Relaxed surfaces of ZrTiCrVGe2 (P21/m)

Miller indices refer to the conventional cell with roughly a = 6.7 Å, b = 3.6 Å, c = 8.0 Å, beta = 89.5°. A slab's termination, or an adsorbate's site, needn't be the most stable one. Unless it was free, the lattice is the bulk crystal's, which may come from another functional.

A (210) slab (10 Cr, 20 Ge, 10 Ti, 10 V and 10 Zr atoms), relaxed in r2SCAN:
60
Lattice="8.0311 0 0 -0.101 9.8324 0 0 0 26.1313" pbc="T T F"
Ge 5.098 0.539 7.389
Ge 6.985 5.276 7.511
Ti 6.557 2.739 7.934
Zr 5.393 7.648 7.869
Cr 0.367 7.276 8.247
V 3.594 2.458 8.274
V 4.526 4.827 8.276
Cr 7.426 9.763 8.252
Ge 1.069 1.885 8.471
Zr 2.589 9.425 8.535
Ge 2.826 6.672 8.585
Ti 1.244 4.492 8.683
Ge 5.177 3.156 10.073
Ge 6.884 7.963 10.11
Zr 5.356 0.408 10.232
Ti 6.652 5.351 10.206
Cr 7.585 2.452 10.534
Cr 0.491 0.092 10.586
V 3.489 5.007 10.579
V 4.4 7.422 10.568
Zr 2.637 2.174 10.958
Ti 1.323 7.031 10.977
Ge 0.985 4.427 11.213
Ge 2.776 9.275 11.25
Ge 5.145 5.774 12.404
Ge 6.977 0.756 12.503
Zr 5.391 3.033 12.743
Ti 6.642 7.987 12.677
Cr 0.483 2.641 13.049
V 4.505 0.23 13.07
Cr 7.548 5.216 13.083
V 3.526 7.627 13.062
Zr 2.64 4.824 13.389
Ti 1.288 9.703 13.456
Ge 1.054 7.101 13.629
Ge 2.886 2.083 13.728
Ge 7.046 3.43 14.919
Ge 5.154 8.415 14.882
Ti 6.708 0.826 15.155
Zr 5.394 5.683 15.175
Cr 7.54 7.765 15.546
V 3.631 0.435 15.564
V 4.542 2.85 15.553
Cr 0.446 5.405 15.598
Ti 1.38 2.506 15.926
Zr 2.675 7.45 15.9
Ge 1.046 9.727 16.023
Ge 2.855 4.701 16.06
Ti 6.788 3.365 17.449
Ge 5.205 1.185 17.547
Zr 5.342 8.264 17.597
Ge 6.962 5.972 17.661
Cr 7.665 0.582 17.885
V 3.505 3.03 17.856
V 4.438 5.399 17.858
Cr 0.504 7.927 17.88
Ti 1.474 5.118 18.198
Zr 2.638 0.209 18.263
Ge 1.047 2.581 18.621
Ge 2.933 7.318 18.743

A (101) slab (4 Cr, 8 Ge, 4 Ti, 4 V and 4 Zr atoms), relaxed in r2SCAN:
24
Lattice="3.5884 0 0 0 10.3951 0 0 0 24.203" pbc="T T F"
Ge 0.897 0.74 7.404
Ti 2.691 2.588 7.859
Zr 0.897 8.451 8.132
Cr 2.691 5.993 8.511
Ge 0.897 4.206 8.838
V 2.691 0.009 9.151
V 0.897 1.799 9.862
Ge 2.691 8.05 10.181
Cr 0.897 6.311 10.409
Zr 2.691 3.889 10.998
Ti 0.897 9.443 11.443
Ge 2.691 1.027 11.522
Ge 0.897 5.103 12.678
Ti 2.691 7.082 12.757
Zr 0.897 2.241 13.203
Cr 2.691 10.214 13.792
Ge 0.897 8.475 14.02
V 2.691 4.331 14.338
V 0.897 6.12 15.05
Ge 2.691 1.923 15.363
Cr 0.897 0.136 15.69
Zr 2.691 8.073 16.069
Ti 0.897 3.542 16.342
Ge 2.691 5.389 16.796

A (11-2) slab (10 Cr, 20 Ge, 10 Ti, 10 V and 10 Zr atoms), relaxed in r2SCAN:
60
Lattice="7.6195 0 0 -3.2734 10.2611 0 0 0 26.2753" pbc="T T F"
Ge 3.887 2.733 7.434
Cr 5.611 0.902 7.538
Ge -0.512 5.229 7.617
Ti 1.518 3.472 8.1
V -0.776 7.71 8.247
Zr 4.2 8.736 8.223
Zr 4.403 5.35 8.331
V 1.631 6.411 8.282
Ge 1.455 8.945 8.488
Ti 2.841 0.553 8.617
Ge 0.334 1.145 8.658
Cr 6.256 3.098 8.754
Cr 3.907 2.807 10.015
Ge 2.326 4.749 10.109
Ge -2.233 7.143 10.21
Ti -0.222 5.387 10.345
Zr 5.775 0.448 10.48
V -0.063 8.467 10.574
Zr 2.715 7.434 10.728
V -2.376 9.685 10.652
Ti 1.068 2.434 10.938
Ge 3.089 0.686 11.194
Ge 6.17 3.106 11.307
Cr 4.571 5.063 11.366
Ge 0.595 6.764 12.416
Cr 2.193 4.831 12.58
Ge 3.707 9.17 12.637
Ti -1.914 7.377 12.855
V 1.518 0.174 13.128
V 6.855 1.389 13.148
Zr 4.075 2.445 13.054
Zr 1.025 9.378 13.222
Ti -0.605 4.447 13.42
Ge 1.393 2.653 13.639
Cr 2.907 6.992 13.695
Ge 4.505 5.06 13.86
Cr 0.529 6.76 14.91
Ge -1.07 8.718 14.968
Ge 5.284 0.876 15.082
Ti 4.032 9.39 15.337
Zr 2.385 4.39 15.548
V -0.144 2.139 15.623
V 5.162 3.356 15.701
Zr 2.598 1.115 15.795
Ti 5.322 6.437 15.93
Ge -0.286 4.681 16.066
Ge 2.774 7.075 16.165
Cr 1.193 9.016 16.26
Cr -1.156 8.726 17.522
Ge 0.419 0.417 17.617
Ti 5.532 1.01 17.658
Ge 3.645 2.879 17.788
Zr 0.697 6.473 17.944
V 5.876 4.113 18.028
V 3.469 5.413 17.994
Zr 0.9 3.087 18.053
Ti 3.582 8.351 18.175
Cr 2.762 0.661 18.738
Ge -2.007 6.594 18.658
Ge 1.213 9.091 18.842

A (10-1) slab (6 Cr, 12 Ge, 6 Ti, 6 V and 6 Zr atoms), relaxed in r2SCAN:
36
Lattice="3.5884 0 0 0 10.55 0 0 0 29.2472" pbc="T T F"
Ge 0.897 6.539 7.48
Zr 2.691 4.477 7.716
Ti 0.897 9.124 8.228
V 2.691 1.029 8.515
Ge 0.897 2.831 8.897
Cr 2.691 7.12 9.172
Cr 0.897 5.24 9.861
Ge 2.691 9.517 10.063
V 0.897 0.731 10.392
Ti 2.691 3.165 10.945
Ge 2.691 5.885 11.513
Zr 0.897 8.012 11.48
Ge 0.897 2.141 12.584
Zr 2.691 0.008 12.708
Ti 0.897 4.851 13.114
V 2.691 7.293 13.711
Ge 0.897 9.065 14.156
Cr 2.691 2.729 14.266
Cr 0.897 0.933 14.981
Ge 2.691 5.147 15.091
V 0.897 6.919 15.536
Ti 2.691 9.361 16.133
Zr 0.897 3.653 16.539
Ge 2.691 1.52 16.664
Ge 0.897 8.327 17.733
Zr 2.691 6.2 17.767
Ti 0.897 0.498 18.303
V 2.691 2.932 18.855
Ge 0.897 4.696 19.183
Cr 2.691 8.973 19.386
Cr 0.897 7.093 20.075
Ge 2.691 0.832 20.351
V 0.897 2.634 20.733
Ti 2.691 5.089 21.019
Zr 0.897 9.736 21.532
Ge 2.691 7.674 21.766
